Relaxed surfaces of TiRuP (P-62m)

Miller indices refer to the conventional cell with roughly a = 6.3 Å, c = 3.6 Å. A slab's termination, or an adsorbate's site, needn't be the most stable one. Unless it was free, the lattice is the bulk crystal's, which may come from another functional.

A (11-21) slab (15 P, 15 Ru and 15 Ti atoms), relaxed in r2SCAN+rVV10 with the first 15 atoms held:
45
Lattice="7.2067 0 0 -0.8261 7.1592 0 0 0 25.3484" pbc="T T F"
Ti 3.894 0.996 10.704
Ti 0.543 3.983 10.704
P 6.381 1.768 10.899
P 1.025 6.541 10.899
Ru 3.031 3.401 12.087
P 4.629 5.194 12.083
Ti 1.217 1.365 12.474
Ru 5.709 0.349 12.672
Ru -0.308 5.711 12.672
Ti 5.746 3.073 13.07
Ti 2.394 6.06 13.07
P 3.703 1.46 13.266
P 1.025 3.846 13.266
P 0.1 0.112 14.449
Ru 4.882 5.478 14.454
P 1.305 1.464 7.246
Ru 6.135 6.884 7.715
Ti 4.032 4.524 7.914
Ru 3.486 1.861 8.178
Ru 1.449 3.676 8.178
Ti 6.113 2.09 8.328
P 6.492 4.589 8.302
Ti 1.375 6.313 8.328
P 3.814 6.975 8.302
Ru 1.135 1.274 9.665
P 2.72 3.052 9.9
Ti 5.724 6.423 10.084
Ru 5.056 3.635 10.198
Ru 3.031 5.44 10.198
Ti 2.996 3.362 14.887
Ru 2.388 0.681 15.174
Ru 0.403 2.45 15.174
Ti 5.078 0.927 15.389
Ti 0.339 5.151 15.389
P 5.483 3.48 15.516
P 2.829 5.846 15.516
Ru 0.185 0.208 16.777
Ru 3.996 2.442 17.128
Ru 1.968 4.249 17.128
P 1.714 1.923 17.229
Ti 4.657 5.225 17.179
Ti 6.547 2.931 17.63
Ti 2.161 6.839 17.63
P 5.328 0.594 17.975
P -0.021 5.361 17.975

A (20-21) slab (30 P, 30 Ru and 30 Ti atoms), relaxed in r2SCAN+rVV10:
90
Lattice="6.2123 0 0 0 18.1458 0 0 0 25.5303" pbc="T T F"
Ru 1.614 0.467 7.783
P 3.067 4.277 8.058
P 6.204 13.343 8.085
P 6.051 1.891 8.168
Ti 4.249 6.556 8.212
P 3.08 10.83 8.242
Ti 1.155 15.659 8.187
Ti 3.586 1.6 8.561
P 6.195 8.162 8.642
Ti 0.549 10.782 8.587
P 3.193 17.077 8.551
Ru 5.369 4.163 8.671
Ru 2.345 8.6 8.705
Ru 2.286 13.202 8.687
Ru 5.445 17.682 8.678
Ti 1.349 5.942 8.841
Ti 4.464 14.959 8.851
Ru 4.7 12 9.447
Ru 1.577 3.012 9.469
Ti 4.405 9.268 10.121
Ti 1.36 0.213 10.159
P 3.102 7.022 10.324
P 0.003 16.117 10.318
Ru 5.463 2.052 10.533
Ru 5.434 6.606 10.46
Ru 2.323 11.122 10.52
Ru 2.343 15.683 10.46
Ti 3.625 4.413 10.596
Ti 0.533 13.503 10.62
P 0.134 4.378 10.688
P 3.217 13.423 10.713
Ti 1.219 8.656 10.948
Ti 4.349 17.752 10.94
P 3.124 1.888 11.003
P 6.209 10.977 11.023
Ru 1.559 5.956 11.714
Ru 4.683 14.989 11.682
P 6.204 0.801 12.392
Ti 1.309 3.034 12.389
P 3.101 9.874 12.367
Ti 4.404 12.121 12.382
Ru 5.421 5.086 12.709
Ru 2.325 14.193 12.747
P 3.069 16.436 12.737
Ru 2.315 0.548 12.822
P 6.175 7.344 12.794
Ti 3.676 7.36 12.763
Ru 5.431 9.586 12.783
Ti 0.57 16.419 12.767
Ti 4.415 2.599 13.142
P 3.098 4.833 13.138
Ti 1.298 11.659 13.148
P 6.207 13.905 13.163
Ru 1.577 8.79 13.849
Ru 4.665 17.824 13.816
P 0.018 3.745 14.527
P 3.103 12.803 14.507
Ti 1.243 6.028 14.59
Ti 4.325 15.124 14.582
P 3.24 1.256 14.842
P 0.111 10.356 14.818
Ti 0.519 1.221 14.935
Ti 3.64 10.276 14.91
Ru 2.357 3.582 14.997
Ru 5.429 12.658 15.01
Ru 5.449 8.097 15.07
Ru 2.328 17.173 15.07
P 3.11 7.662 15.212
P 6.208 16.757 15.206
Ti 4.466 5.42 15.371
Ti 1.299 14.512 15.41
Ru 4.683 2.622 16.061
Ru 1.593 11.78 16.083
Ti 1.358 8.821 16.679
Ti 4.455 17.837 16.69
Ru 5.392 10.577 16.843
Ru 5.452 15.18 16.825
Ru 2.263 1.47 16.859
Ru 2.339 6.097 16.852
Ti 3.655 12.997 16.943
P 3.088 15.617 16.889
Ti 0.48 4.033 16.969
P 0.087 6.702 16.979
Ti 4.261 8.12 17.343
P 6.186 12.95 17.288
Ti 1.143 17.223 17.318
P 2.945 3.742 17.362
P 3.098 10.436 17.446
P 6.174 1.357 17.472
Ru 4.72 5.167 17.747

A (10-11) slab (24 P, 24 Ru and 24 Ti atoms), relaxed in r2SCAN+rVV10:
72
Lattice="6.2123 0 0 0 13.0058 0 0 0 26.7883" pbc="T T F"
P 5.615 1.6 7.676
Ti 4.442 9.915 7.898
Ru 1.496 0.515 8.002
Ti 1.263 3.148 8.023
P 3.039 11.767 8.28
P 0.005 5.28 8.363
P 3.323 7.876 8.52
Ru 2.332 5.828 8.612
Ru 5.442 12.383 8.569
Ti 3.64 1.153 9.091
Ti 0.605 7.646 9.13
P 3.2 3.694 9.319
P 0.089 10.195 9.367
Ru 5.473 3.255 9.619
Ru 2.38 9.82 9.676
Ti 4.446 5.825 10.086
Ti 1.273 12.351 10.198
Ru 4.709 8.589 10.344
Ru 1.552 2.102 10.382
Ti 1.301 4.935 10.665
Ti 4.413 11.472 10.654
Ru 2.358 7.439 11.024
Ru 5.462 0.958 11.104
P 3.122 0.577 11.468
P 0.002 7.109 11.483
Ti 3.581 3.075 11.832
P 6.195 3.061 11.873
P 3.073 9.521 11.893
Ti 0.506 9.611 11.899
P 3.119 5.588 12.374
P 6.202 12.088 12.432
Ru 5.421 5.207 12.604
Ru 2.315 11.705 12.644
Ti 1.295 1.23 13.145
Ti 4.42 7.74 13.169
Ru 4.646 10.56 13.345
Ru 1.54 4.15 13.443
Ti 4.401 0.475 13.643
Ti 1.314 6.97 13.619
Ru 5.421 3.006 14.144
Ru 2.315 9.503 14.184
P 3.096 2.623 14.356
P 0.013 9.122 14.414
Ti 3.612 5.099 14.89
P 6.179 5.189 14.895
P 3.089 11.649 14.916
Ti 0.475 11.635 14.956
P 0.015 1.128 15.32
P 3.109 7.602 15.305
Ru 2.356 0.747 15.684
Ru 5.464 7.272 15.764
Ti 1.307 3.239 16.134
Ti 4.407 9.776 16.123
Ru 1.603 6.121 16.444
Ru 4.658 12.608 16.406
Ti 4.379 2.359 16.59
Ti 1.34 8.886 16.702
Ru 5.486 4.89 17.113
Ru 2.367 11.455 17.169
P 3.195 4.516 17.421
P 0.094 11.017 17.469
Ti 0.534 0.552 17.698
Ti 3.711 7.065 17.659
Ru 2.336 2.327 18.219
Ru 5.439 8.883 18.177
P 0.217 6.835 18.268
P 3.111 9.431 18.426
P 6.145 2.943 18.508
Ru 4.602 1.189 18.786
Ti 4.369 11.563 18.765
Ti 1.336 4.795 18.89
P 2.509 0.105 19.112

A (11-20) slab (24 P, 24 Ru and 24 Ti atoms), relaxed in r2SCAN+rVV10 with the first 28 atoms held:
72
Lattice="7.3057 0 0 0 10.7601 0 0 0 26.3427" pbc="T T F"
Ru 0 1.35 11.487
Ru 3.653 1.35 11.487
Ru 0 9.41 11.487
Ru 3.653 9.41 11.487
P 1.826 0 12.266
P 5.479 0 12.266
P 0 3.587 12.266
P 3.653 3.587 12.266
P 0 7.173 12.266
P 3.653 7.173 12.266
Ti 1.826 5.38 12.78
Ti 5.479 5.38 12.78
Ti 1.826 2.245 13.562
Ti 5.479 2.245 13.562
Ti 1.826 8.515 13.562
Ti 5.479 8.515 13.562
Ru 0 0 13.826
Ru 3.653 0 13.826
Ru 0 4.03 14.593
Ru 3.653 4.03 14.593
Ru 0 6.73 14.593
Ru 3.653 6.73 14.593
P 0 1.793 15.372
P 3.653 1.793 15.372
P 1.826 5.38 15.372
P 5.479 5.38 15.372
P 0 8.967 15.372
P 3.653 8.967 15.372
Ti 5.479 2.052 7.499
Ti 5.479 8.683 7.51
Ti 1.826 8.806 7.507
Ti 1.826 2.523 7.71
Ru 3.72 10.714 7.703
Ru 7.238 10.714 7.703
P 5.479 5.936 7.843
Ru 3.978 4.037 8.385
Ru 6.981 4.037 8.385
Ru 0.258 6.806 8.384
Ru 3.395 6.806 8.384
P 1.826 5.09 8.728
P 3.688 1.808 9.194
P 7.271 1.808 9.194
P 3.669 8.956 9.221
P 7.29 8.956 9.221
Ti 1.826 0.014 9.618
Ti 5.479 10.753 9.665
Ti 5.479 7.297 10.288
Ti 1.826 3.102 10.444
Ti 5.479 3.382 10.388
Ti 1.826 7.599 10.448
Ru 0.274 5.39 10.707
Ru 3.379 5.39 10.707
Ti 1.826 0.007 15.879
Ti 5.479 10.752 15.881
Ti 1.826 3.181 16.666
Ti 5.479 7.585 16.662
Ti 5.479 3.048 16.806
Ti 1.826 7.715 16.809
Ru 3.655 5.381 16.906
Ru 7.304 5.381 16.906
Ru 0.216 1.346 17.669
Ru 3.436 1.346 17.669
Ru 3.873 9.417 17.67
Ru 7.085 9.417 17.67
P 5.479 0.46 18.359
P 1.826 10.301 18.353
P 0.043 3.588 18.535
P 3.609 3.588 18.535
P 3.697 7.174 18.536
P 7.262 7.174 18.536
Ti 1.826 5.409 18.771
Ti 5.479 5.355 18.776
